Relaxed structures: P41212 SiO2(001) on Pnma ScAlO3(100)

3 cells of SiO2(001) on 2 of ScAlO3(100), with [100] along [001]; the film is strained by −0.6% and −3.3% in the plane and +0.2% along its normal. The learned potential PET-MAD placed the film on the substrate, for up to three pairs of terminations. DFT then relaxed up to 6 Å on each side of the interface, with the rest of the substrate held and the rest of the film rigid, and the same atoms of each slab alone.

The interface (28 Al, 150 O, 28 Sc and 33 Si atoms), relaxed in r2SCAN+rVV10:
239
Lattice="4.9255 0 0 0 14.3663 0 0 0 50.4" pbc="T T F"
O 3.264 0.16 6.83
O 3.263 3.433 6.829
O 3.264 7.343 6.83
O 3.263 10.616 6.829
O 0.538 1.796 7.361
Sc 2.614 5.389 7.429
O 0.538 8.979 7.361
Sc 2.614 12.572 7.429
Al 4.822 0.117 7.781
Sc 2.485 1.797 7.832
Al 4.822 3.475 7.78
O 4.576 5.387 7.753
Al 4.822 7.3 7.781
Sc 2.485 8.98 7.832
Al 4.822 10.658 7.78
O 4.576 12.57 7.753
O 1.48 4.022 8.666
O 1.48 6.753 8.667
O 1.48 11.205 8.666
O 1.48 13.936 8.667
O 4.004 0.423 9.349
O 4.003 3.168 9.348
O 4.004 7.606 9.349
O 4.003 10.351 9.348
Sc 0.152 5.387 9.916
Sc 0.152 12.57 9.916
O 1.853 1.795 10.014
O 1.853 8.978 10.014
Al 2.45 0.029 10.269
Al 2.449 3.563 10.269
Al 2.45 7.212 10.269
Al 2.449 10.746 10.269
O 3.044 5.386 10.443
O 3.044 12.57 10.443
Sc 4.826 1.796 10.677
Sc 4.826 8.979 10.677
O 0.958 4.037 11.312
O 0.96 6.739 11.313
O 0.958 11.22 11.312
O 0.96 13.922 11.313
O 3.404 0.435 11.878
O 3.404 3.157 11.878
O 3.404 7.618 11.878
O 3.404 10.34 11.878
Sc 2.359 5.387 12.531
Sc 2.359 12.57 12.531
O 0.585 1.796 12.671
O 0.585 8.979 12.671
Al 0 0 12.896
Al 0 3.592 12.896
Al 0 7.183 12.896
Al 0 10.775 12.896
O 4.34 5.387 13.12
O 4.34 12.57 13.12
Sc 2.567 1.796 13.261
Sc 2.567 8.979 13.261
O 1.522 4.026 13.914
O 1.522 6.749 13.914
O 1.522 11.209 13.914
O 1.522 13.932 13.914
O 3.984 0.435 14.489
O 3.984 3.157 14.489
O 3.984 7.618 14.489
O 3.984 10.34 14.489
Sc 0.104 5.387 15.142
Sc 0.104 12.57 15.142
O 1.878 1.796 15.282
O 1.878 8.979 15.282
Al 2.463 0 15.507
Al 2.463 3.592 15.507
Al 2.463 7.183 15.507
Al 2.463 10.775 15.507
O 3.048 5.387 15.732
O 3.048 12.57 15.732
Sc 4.822 1.796 15.872
Sc 4.822 8.979 15.872
O 0.941 4.026 16.525
O 0.941 6.749 16.525
O 0.941 11.209 16.525
O 0.941 13.932 16.525
O 3.404 0.435 17.101
O 3.404 3.157 17.101
O 3.404 7.618 17.101
O 3.404 10.34 17.101
Sc 2.359 5.387 17.754
Sc 2.359 12.57 17.754
O 0.585 1.796 17.894
O 0.585 8.979 17.894
Al 0 0 18.119
Al 0 3.592 18.119
Al 0 7.183 18.119
Al 0 10.775 18.119
O 4.34 5.387 18.344
O 4.34 12.57 18.344
Sc 2.567 1.796 18.484
Sc 2.567 8.979 18.484
O 1.522 4.026 19.137
O 1.522 6.749 19.137
O 1.522 11.209 19.137
O 1.522 13.932 19.137
O 4.001 0.45 19.719
O 3.977 3.169 19.715
O 3.99 7.615 19.733
O 3.951 10.327 19.671
Sc 0.111 5.352 20.352
Sc 0.106 12.59 20.359
O 1.883 1.8 20.503
O 1.869 8.95 20.504
Al 2.439 10.763 20.678
Al 2.467 0.02 20.76
Al 2.49 3.61 20.777
Al 2.482 7.175 20.751
O 3.048 12.581 20.902
Sc 4.838 1.822 21.079
O 3.091 5.392 21.069
Sc 4.796 9.053 21.069
O 0.887 11.179 21.632
O 0.913 3.936 21.688
O 0.945 6.667 21.779
O 0.983 13.885 21.84
O 3.388 0.557 22.289
O 3.577 3.128 22.347
O 3.354 10.39 22.281
O 3.44 7.654 22.402
Sc 2.405 12.354 22.892
O 0.511 9.044 23.034
Sc 2.376 5.66 23.164
O 0.725 1.636 23.29
Al 0.236 3.426 23.34
Al 0.115 7.284 23.296
Al 4.741 14.316 23.253
Al 4.916 10.843 23.352
O 4.336 12.583 23.49
Sc 2.392 9.134 23.783
Sc 2.7 2.123 23.868
O 1.729 3.982 24.108
O 1.589 11.109 24.141
O 4.252 5.788 24.154
O 1.629 7.178 24.271
O 3.814 0.392 24.819
O 3.989 10.131 24.815
O 4.162 3.366 24.916
Si 4.197 4.866 25.556
Si 3.564 10.789 26.216
O 3.58 12.417 26.24
Si 3.512 14.036 26.237
O 1.98 0.141 26.535
O 2.97 5.322 26.479
O 0.48 5.075 26.56
O 2.136 10.073 26.552
O 4.466 0.271 27.409
O 4.536 10.223 27.386
Si 1.716 5.51 27.451
Si 1.07 0.626 27.785
Si 1.15 10.363 27.795
O 1.563 7.03 27.996
O 1.31 2.198 28.054
O 1.399 11.904 28.202
O 1.793 4.613 28.803
O 1.5 9.417 29.048
O 1.534 14.28 29.165
Si 1.804 3.088 29.325
Si 1.808 7.862 29.363
Si 1.804 12.731 29.513
O 3.305 2.749 29.811
O 3.339 7.666 29.831
O 3.367 12.476 29.827
O 0.843 2.823 30.602
O 0.877 7.425 30.61
O 0.911 12.272 30.766
Si 4.27 2.462 31.081
Si 4.27 7.25 31.081
Si 4.27 12.039 31.081
O 4.074 0.917 31.493
O 4.074 5.706 31.493
O 4.074 10.494 31.493
O 3.908 3.311 32.405
O 3.908 8.1 32.405
O 3.908 12.888 32.405
Si 3.711 0.067 32.816
Si 3.711 4.856 32.816
Si 3.711 9.645 32.816
O 2.183 0.317 33.254
O 2.183 5.106 33.254
O 2.183 9.895 33.254
O 4.646 0.438 34.075
O 4.646 5.226 34.075
O 4.646 10.015 34.075
Si 1.249 0.687 34.515
Si 1.249 5.476 34.515
Si 1.249 10.265 34.515
O 1.445 2.232 34.926
O 1.445 7.021 34.926
O 1.445 11.81 34.926
O 1.612 4.628 35.839
O 1.612 9.416 35.839
O 1.612 14.205 35.839
Si 1.807 3.082 36.249
Si 1.807 7.87 36.249
Si 1.807 12.659 36.249
O 3.335 2.831 36.689
O 3.335 7.62 36.689
O 3.335 12.409 36.689
O 0.873 2.712 37.51
O 0.873 7.501 37.51
O 0.873 12.289 37.51
Si 4.27 2.462 37.949
Si 4.27 7.25 37.949
Si 4.27 12.039 37.949
O 4.074 0.917 38.36
O 4.074 5.706 38.36
O 4.074 10.494 38.36
O 3.902 3.304 39.279
O 3.902 8.093 39.279
O 3.902 12.882 39.279
Si 3.697 0.066 39.676
Si 3.697 4.855 39.676
Si 3.697 9.644 39.676
O 2.159 0.309 40.096
O 2.159 5.098 40.096
O 2.159 9.886 40.096
O 4.621 0.433 40.948
O 4.621 5.222 40.948
O 4.621 10.011 40.948
Si 1.228 0.682 41.37
Si 1.228 5.471 41.37
Si 1.228 10.26 41.37
O 1.42 2.239 41.753
O 1.42 7.028 41.753
O 1.42 11.816 41.753
O 1.678 4.598 42.658
O 1.678 9.387 42.658
O 1.678 14.175 42.658
Si 2.276 3.118 42.793
Si 2.276 7.906 42.793
Si 2.276 12.695 42.793
O 3.502 2.679 43.56
O 3.502 7.468 43.56
O 3.502 12.257 43.56

The strained slab of P41212 SiO2(001) alone (66 O and 33 Si atoms), relaxed in r2SCAN+rVV10:
99
Lattice="4.9255 0 0 0 14.3663 0 0 0 33.6" pbc="T T F"
O 4.303 10.187 7.25
Si 3.788 10.539 8.625
O 3.913 2.879 8.845
O 3.779 12.318 8.847
Si 4.298 4.29 9.233
O 0.829 4.949 9.24
O 2.28 10.152 9.151
O 2.167 0.128 9.311
Si 3.552 13.732 9.364
O 3.324 5.396 9.863
O 4.666 10.155 9.991
O 4.635 0.245 10.093
Si 1.801 5.523 10.403
Si 1.276 10.366 10.357
Si 1.216 0.65 10.531
O 1.359 2.21 10.85
O 1.471 7.029 10.816
O 1.444 11.929 10.876
O 1.614 4.618 11.738
O 1.626 9.478 11.692
O 1.623 14.265 11.899
Si 1.805 7.944 12.121
Si 1.803 3.075 12.154
Si 1.81 12.682 12.232
O 3.342 2.807 12.563
O 3.314 7.632 12.604
O 3.373 12.465 12.582
O 0.879 2.73 13.426
O 0.858 7.541 13.376
O 0.902 12.28 13.491
Si 4.271 2.466 13.847
Si 4.271 7.255 13.847
Si 4.271 12.044 13.847
O 4.074 0.922 14.258
O 4.074 5.71 14.258
O 4.074 10.499 14.258
O 3.908 3.315 15.171
O 3.908 8.104 15.171
O 3.908 12.893 15.171
Si 3.712 0.072 15.582
Si 3.712 4.861 15.582
Si 3.712 9.65 15.582
O 2.183 0.322 16.02
O 2.183 5.111 16.02
O 2.183 9.899 16.02
O 4.646 0.442 16.841
O 4.646 5.231 16.841
O 4.646 10.02 16.841
Si 1.25 0.692 17.281
Si 1.25 5.481 17.281
Si 1.25 10.269 17.281
O 1.445 2.237 17.692
O 1.445 7.026 17.692
O 1.445 11.815 17.692
O 1.612 4.632 18.605
O 1.612 9.421 18.605
O 1.612 14.21 18.605
Si 1.807 3.086 19.015
Si 1.807 7.875 19.015
Si 1.807 12.664 19.015
O 3.336 2.836 19.455
O 3.336 7.625 19.455
O 3.336 12.414 19.455
O 0.873 2.717 20.276
O 0.873 7.505 20.276
O 0.873 12.294 20.276
Si 4.271 2.466 20.714
Si 4.271 7.255 20.714
Si 4.271 12.044 20.714
O 4.074 0.922 21.126
O 4.074 5.71 21.126
O 4.074 10.499 21.126
O 3.902 3.309 22.045
O 3.902 8.098 22.045
O 3.902 12.886 22.045
Si 3.698 0.071 22.442
Si 3.698 4.86 22.442
Si 3.698 9.649 22.442
O 2.159 0.313 22.861
O 2.159 5.102 22.861
O 2.159 9.891 22.861
O 4.622 0.438 23.714
O 4.622 5.227 23.714
O 4.622 10.016 23.714
Si 1.228 0.687 24.135
Si 1.228 5.476 24.135
Si 1.228 10.264 24.135
O 1.421 2.244 24.519
O 1.421 7.032 24.519
O 1.421 11.821 24.519
O 1.679 4.603 25.424
O 1.679 9.391 25.424
O 1.679 14.18 25.424
Si 2.276 3.122 25.559
Si 2.276 7.911 25.559
Si 2.276 12.7 25.559
O 3.503 2.684 26.326
O 3.503 7.473 26.326
O 3.503 12.262 26.326

The interface (28 Al, 150 O, 28 Sc and 33 Si atoms), relaxed in r2SCAN+rVV10:
239
Lattice="4.9255 0 0 0 14.3663 0 0 0 50.4" pbc="T T F"
O 3.264 0.16 6.667
O 3.263 3.433 6.666
O 3.264 7.343 6.667
O 3.263 10.616 6.666
O 0.538 1.796 7.199
O 0.538 8.979 7.199
Sc 2.614 5.389 7.267
Sc 2.614 12.572 7.267
Al 4.822 0.117 7.618
Al 4.822 3.475 7.617
O 4.576 5.387 7.591
Al 4.822 7.3 7.618
Al 4.822 10.658 7.617
O 4.576 12.57 7.591
Sc 2.485 1.797 7.669
Sc 2.485 8.98 7.669
O 1.48 4.022 8.503
O 1.48 6.753 8.504
O 1.48 11.205 8.503
O 1.48 13.936 8.504
O 4.004 0.423 9.186
O 4.003 3.168 9.185
O 4.004 7.606 9.186
O 4.003 10.351 9.185
Sc 0.152 5.387 9.754
Sc 0.152 12.57 9.754
O 1.853 1.795 9.851
O 1.853 8.978 9.851
Al 2.45 0.029 10.106
Al 2.449 3.563 10.107
Al 2.45 7.212 10.106
Al 2.449 10.746 10.107
O 3.044 5.386 10.28
O 3.044 12.57 10.28
Sc 4.826 1.796 10.514
Sc 4.826 8.979 10.514
O 0.958 4.037 11.149
O 0.96 6.739 11.15
O 0.958 11.22 11.149
O 0.96 13.922 11.15
O 3.404 0.435 11.715
O 3.404 3.157 11.715
O 3.404 7.618 11.715
O 3.404 10.34 11.715
Sc 2.359 5.387 12.368
Sc 2.359 12.57 12.368
O 0.585 1.796 12.508
O 0.585 8.979 12.508
Al 0 0 12.733
Al 0 3.592 12.733
Al 0 7.183 12.733
Al 0 10.775 12.733
O 4.34 5.387 12.958
O 4.34 12.57 12.958
Sc 2.567 1.796 13.098
Sc 2.567 8.979 13.098
O 1.522 4.026 13.751
O 1.522 6.749 13.751
O 1.522 11.209 13.751
O 1.522 13.932 13.751
O 3.984 0.435 14.327
O 3.984 3.157 14.327
O 3.984 7.618 14.327
O 3.984 10.34 14.327
Sc 0.104 5.387 14.98
Sc 0.104 12.57 14.98
O 1.878 1.796 15.12
O 1.878 8.979 15.12
Al 2.463 0 15.345
Al 2.463 3.592 15.345
Al 2.463 7.183 15.345
Al 2.463 10.775 15.345
O 3.048 5.387 15.569
O 3.048 12.57 15.569
Sc 4.822 1.796 15.71
Sc 4.822 8.979 15.71
O 0.941 4.026 16.363
O 0.941 6.749 16.363
O 0.941 11.209 16.363
O 0.941 13.932 16.363
O 3.404 0.435 16.938
O 3.404 3.157 16.938
O 3.404 7.618 16.938
O 3.404 10.34 16.938
Sc 2.359 5.387 17.591
Sc 2.359 12.57 17.591
O 0.585 1.796 17.731
O 0.585 8.979 17.731
Al 0 0 17.956
Al 0 3.592 17.956
Al 0 7.183 17.956
Al 0 10.775 17.956
O 4.34 5.387 18.181
O 4.34 12.57 18.181
Sc 2.567 1.796 18.321
Sc 2.567 8.979 18.321
O 1.522 4.026 18.974
O 1.522 6.749 18.974
O 1.522 11.209 18.974
O 1.522 13.932 18.974
O 3.96 10.338 19.511
O 3.991 0.449 19.595
O 3.97 3.189 19.551
O 3.996 7.616 19.561
Sc 0.106 5.38 20.18
Sc 0.099 12.543 20.191
O 1.884 8.948 20.33
O 1.907 1.807 20.353
Al 2.446 10.755 20.526
Al 2.467 3.641 20.601
Al 2.495 7.174 20.596
Al 2.458 14.356 20.622
O 3.05 12.566 20.759
Sc 4.858 1.866 20.88
O 3.092 5.398 20.887
Sc 4.811 9.05 20.904
O 0.896 11.145 21.477
O 0.897 4.019 21.563
O 0.964 6.668 21.57
O 0.954 13.836 21.623
O 3.377 10.342 22.121
O 3.47 3.218 22.221
O 3.47 7.644 22.22
O 3.272 0.451 22.326
O 0.638 1.709 22.796
Sc 2.419 12.315 22.783
O 0.567 8.995 22.861
Sc 2.334 5.471 22.978
Al 4.812 14.226 23.03
Al 0.144 7.249 23.064
Al 0.078 3.434 23.242
Al 0.013 10.805 23.204
O 4.312 12.511 23.315
Sc 2.455 2.079 23.568
Sc 2.446 9.083 23.592
O 4.313 5.641 23.929
O 1.605 3.872 24.031
O 1.619 11.021 23.991
O 1.649 7.03 24.055
O 0.175 0.15 24.739
O 4.144 2.636 24.745
O 4.038 10.059 24.661
Si 4.331 6.058 25.547
O 4.269 7.702 25.524
Si 4.384 1.268 25.611
O 2.8 0.853 25.941
Si 4.576 9.273 25.939
O 3.044 5.373 26.208
O 1.218 9.515 26.306
O 0.553 5.54 26.521
O 0.324 1.369 26.964
O 3.699 9.746 27.206
Si 1.879 1.051 27.288
Si 1.934 5.722 27.297
Si 2.165 10.183 27.465
O 2.007 11.772 27.658
O 2.169 7.232 27.833
O 2.422 2.399 27.97
O 2 14.222 28.357
O 1.946 4.826 28.645
O 1.792 9.579 28.917
Si 1.767 12.736 28.948
Si 1.809 3.304 29.154
Si 1.736 7.996 29.188
O 0.272 2.969 29.532
O 0.188 7.665 29.479
O 0.275 12.562 29.532
O 2.744 12.447 30.211
O 2.668 7.615 30.435
O 2.702 2.979 30.454
Si 4.232 2.596 30.778
Si 4.232 7.385 30.778
Si 4.232 12.173 30.778
O 4.428 1.051 31.19
O 4.428 5.84 31.19
O 4.428 10.629 31.19
O 4.594 3.445 32.102
O 4.594 8.234 32.102
O 4.594 13.022 32.102
Si 4.79 0.202 32.513
Si 4.79 4.99 32.513
Si 4.79 9.779 32.513
O 1.393 0.451 32.951
O 1.393 5.24 32.951
O 1.393 10.029 32.951
O 3.856 0.572 33.772
O 3.856 5.361 33.772
O 3.856 10.149 33.772
Si 2.327 0.821 34.212
Si 2.327 5.61 34.212
Si 2.327 10.399 34.212
O 2.131 2.367 34.623
O 2.131 7.155 34.623
O 2.131 11.944 34.623
O 1.964 4.762 35.536
O 1.964 9.551 35.536
O 1.964 14.339 35.536
Si 1.769 3.216 35.946
Si 1.769 8.005 35.946
Si 1.769 12.793 35.946
O 0.241 2.966 36.386
O 0.241 7.754 36.386
O 0.241 12.543 36.386
O 2.703 2.846 37.207
O 2.703 7.635 37.207
O 2.703 12.424 37.207
Si 4.232 2.596 37.645
Si 4.232 7.385 37.645
Si 4.232 12.173 37.645
O 4.428 1.051 38.057
O 4.428 5.84 38.057
O 4.428 10.629 38.057
O 4.589 3.442 38.976
O 4.589 8.23 38.976
O 4.589 13.019 38.976
Si 4.792 0.201 39.379
Si 4.792 4.99 39.379
Si 4.792 9.779 39.379
O 1.39 0.459 39.828
O 1.39 5.247 39.828
O 1.39 10.036 39.828
O 3.855 0.584 40.633
O 3.855 5.372 40.633
O 3.855 10.161 40.633
Si 2.324 0.839 41.082
Si 2.324 5.628 41.082
Si 2.324 10.416 41.082
O 2.077 2.386 41.475
O 2.077 7.174 41.475
O 2.077 11.963 41.475
O 2.054 4.736 42.408
O 2.054 9.525 42.408
O 2.054 14.313 42.408
Si 2.648 3.274 42.702
Si 2.648 8.062 42.702
Si 2.648 12.851 42.702
O 3.657 2.819 43.727
O 3.657 7.608 43.727
O 3.657 12.397 43.727

The strained slab of P41212 SiO2(001) alone (66 O and 33 Si atoms), relaxed in r2SCAN+rVV10:
99
Lattice="4.9255 0 0 0 14.3663 0 0 0 33.6" pbc="T T F"
O 4.41 5.708 7.352
O 4.317 11.599 7.489
O 0.021 3.191 8.465
Si 0.045 4.939 8.531
Si 4.754 10.571 8.499
O 1.566 0.804 8.835
O 1.294 10.018 8.852
O 1.614 5.066 9.032
Si 0.457 1.942 9.26
O 3.805 9.99 9.675
O 4.124 1.165 9.968
O 4.119 5.154 9.983
Si 2.553 0.909 10.13
Si 2.279 10.318 10.093
Si 2.584 5.574 10.171
O 1.718 2.353 10.548
O 2.108 11.881 10.507
O 2.313 7.129 10.569
O 2.199 14.282 11.329
O 1.909 9.518 11.44
O 2.13 4.812 11.592
Si 1.794 7.955 11.843
Si 1.805 12.769 11.809
Si 1.726 3.338 11.936
O 0.192 3.117 12.328
O 0.26 7.695 12.283
O 0.268 12.626 12.299
O 2.69 2.682 13.042
O 2.713 12.409 13.091
O 2.702 7.664 13.154
Si 4.236 2.592 13.545
Si 4.236 7.381 13.545
Si 4.236 12.17 13.545
O 4.432 1.048 13.957
O 4.432 5.836 13.957
O 4.432 10.625 13.957
O 4.598 3.441 14.869
O 4.598 8.23 14.869
O 4.598 13.019 14.869
Si 4.794 0.198 15.28
Si 4.794 4.987 15.28
Si 4.794 9.775 15.28
O 1.397 0.448 15.718
O 1.397 5.237 15.718
O 1.397 10.025 15.718
O 3.86 0.568 16.539
O 3.86 5.357 16.539
O 3.86 10.146 16.539
Si 2.331 0.818 16.979
Si 2.331 5.606 16.979
Si 2.331 10.395 16.979
O 2.135 2.363 17.39
O 2.135 7.152 17.39
O 2.135 11.941 17.39
O 1.968 4.758 18.303
O 1.968 9.547 18.303
O 1.968 14.336 18.303
Si 1.773 3.212 18.713
Si 1.773 8.001 18.713
Si 1.773 12.79 18.713
O 0.244 2.962 19.153
O 0.244 7.751 19.153
O 0.244 12.539 19.153
O 2.707 2.842 19.974
O 2.707 7.631 19.974
O 2.707 12.42 19.974
Si 4.236 2.592 20.413
Si 4.236 7.381 20.413
Si 4.236 12.17 20.413
O 4.432 1.048 20.824
O 4.432 5.836 20.824
O 4.432 10.625 20.824
O 4.593 3.438 21.744
O 4.593 8.227 21.744
O 4.593 13.016 21.744
Si 4.796 0.198 22.146
Si 4.796 4.986 22.146
Si 4.796 9.775 22.146
O 1.394 0.455 22.595
O 1.394 5.244 22.595
O 1.394 10.033 22.595
O 3.859 0.58 23.4
O 3.859 5.369 23.4
O 3.859 10.158 23.4
Si 2.328 0.835 23.849
Si 2.328 5.624 23.849
Si 2.328 10.413 23.849
O 2.081 2.382 24.243
O 2.081 7.171 24.243
O 2.081 11.96 24.243
O 2.058 4.732 25.175
O 2.058 9.521 25.175
O 2.058 14.31 25.175
Si 2.652 3.27 25.47
Si 2.652 8.059 25.47
Si 2.652 12.848 25.47
O 3.661 2.816 26.494
O 3.661 7.604 26.494
O 3.661 12.393 26.494
